Relaxed surfaces of Sr5Mn5O13 (P4/m)

Miller indices refer to the conventional cell with roughly a = 8.6 Å, c = 3.8 Å. A slab's termination, or an adsorbate's site, needn't be the most stable one. Unless it was free, the lattice is the bulk crystal's, which may come from another functional.

A (110) slab (30 Mn, 78 O and 30 Sr atoms), relaxed in r2SCAN with the first 58 atoms held:
138
Lattice="7.5996 0 0 0 12.1677 0 0 0 32.6698" pbc="T T F"
Sr 0 1.03 12.67
Sr 3.8 1.03 12.67
Mn 1.9 7.329 12.712
Mn 5.7 7.329 12.712
O 0 7.56 12.802
O 3.8 7.56 12.802
O 0 10.692 13.784
O 3.8 10.692 13.784
Sr 0 5.054 13.915
Sr 3.8 5.054 13.915
Mn 1.9 10.922 13.874
Mn 5.7 10.922 13.874
O 1.9 0.705 14.445
O 5.7 0.705 14.445
O 1.9 6.891 14.607
O 5.7 6.891 14.607
O 0 2.551 14.859
O 3.8 2.551 14.859
Mn 1.9 2.461 15.089
Mn 5.7 2.461 15.089
Sr 0 8.503 15.305
Sr 3.8 8.503 15.305
O 1.9 4.356 15.528
O 5.7 4.356 15.528
O 1.9 10.278 15.629
O 5.7 10.278 15.629
Sr 0 0 16.335
Sr 3.8 0 16.335
O 0 6.084 16.335
Mn 1.9 6.084 16.335
O 3.8 6.084 16.335
Mn 5.7 6.084 16.335
O 1.9 1.889 17.04
O 5.7 1.889 17.04
O 1.9 7.812 17.142
O 5.7 7.812 17.142
Sr 0 3.664 17.365
Sr 3.8 3.664 17.365
Mn 1.9 9.707 17.58
Mn 5.7 9.707 17.58
O 0 9.617 17.811
O 3.8 9.617 17.811
O 1.9 5.277 18.063
O 5.7 5.277 18.063
O 1.9 11.462 18.224
O 5.7 11.462 18.224
Mn 1.9 1.245 18.796
Mn 5.7 1.245 18.796
Sr 0 7.114 18.754
Sr 3.8 7.114 18.754
O 0 1.476 18.886
O 3.8 1.476 18.886
O 0 4.608 19.868
O 3.8 4.608 19.868
Mn 1.9 4.838 19.958
Mn 5.7 4.838 19.958
Sr 0 11.138 19.999
Sr 3.8 11.138 19.999
O 0 4.63 7.67
O 3.8 4.63 7.67
Mn 1.9 4.93 7.901
Mn 5.7 4.93 7.901
Sr 0 11.153 8.065
Sr 3.8 11.153 8.065
O 1.9 0.715 8.474
O 5.7 0.715 8.474
O 1.9 6.727 8.547
O 5.7 6.727 8.547
O 0 8.728 8.772
O 3.8 8.728 8.772
Mn 1.9 8.512 8.953
Mn 5.7 8.512 8.953
Sr 0 2.439 9.191
Sr 3.8 2.439 9.191
O 1.9 10.456 9.436
O 5.7 10.456 9.436
O 1.9 4.081 9.554
O 5.7 4.081 9.554
O 0 0.012 10.245
Mn 1.9 0.031 10.24
O 3.8 0.012 10.245
Mn 5.7 0.031 10.24
Sr 0 6.179 10.208
Sr 3.8 6.179 10.208
O 1.9 1.737 11.035
O 5.7 1.737 11.035
O 1.9 8.014 10.98
O 5.7 8.014 10.98
Sr 0 9.741 11.308
Sr 3.8 9.741 11.308
Mn 1.9 3.632 11.481
Mn 5.7 3.632 11.481
O 0 3.519 11.712
O 3.8 3.519 11.712
O 1.9 11.378 11.994
O 5.7 11.378 11.994
O 1.9 5.372 12.129
O 5.7 5.372 12.129
O 1.9 6.796 20.541
O 5.7 6.796 20.541
O 1.9 0.79 20.676
O 5.7 0.79 20.676
O 0 8.648 20.958
O 3.8 8.648 20.958
Mn 1.9 8.536 21.189
Mn 5.7 8.536 21.189
Sr 0 2.427 21.362
Sr 3.8 2.427 21.362
O 1.9 10.431 21.634
O 5.7 10.431 21.634
O 1.9 4.154 21.69
O 5.7 4.154 21.69
Mn 1.9 12.136 22.43
Mn 5.7 12.136 22.43
O 0 12.155 22.425
O 3.8 12.155 22.425
Sr 0 5.989 22.462
Sr 3.8 5.989 22.462
O 1.9 8.087 23.116
O 5.7 8.087 23.116
O 1.9 1.712 23.234
O 5.7 1.712 23.234
Sr 0 9.729 23.479
Sr 3.8 9.729 23.479
Mn 1.9 3.656 23.717
Mn 5.7 3.656 23.717
O 0 3.439 23.897
O 3.8 3.439 23.897
O 1.9 5.441 24.123
O 5.7 5.441 24.123
O 1.9 11.452 24.196
O 5.7 11.452 24.196
Sr 0 1.015 24.604
Sr 3.8 1.015 24.604
Mn 1.9 7.237 24.769
Mn 5.7 7.237 24.769
O 0 7.537 24.999
O 3.8 7.537 24.999
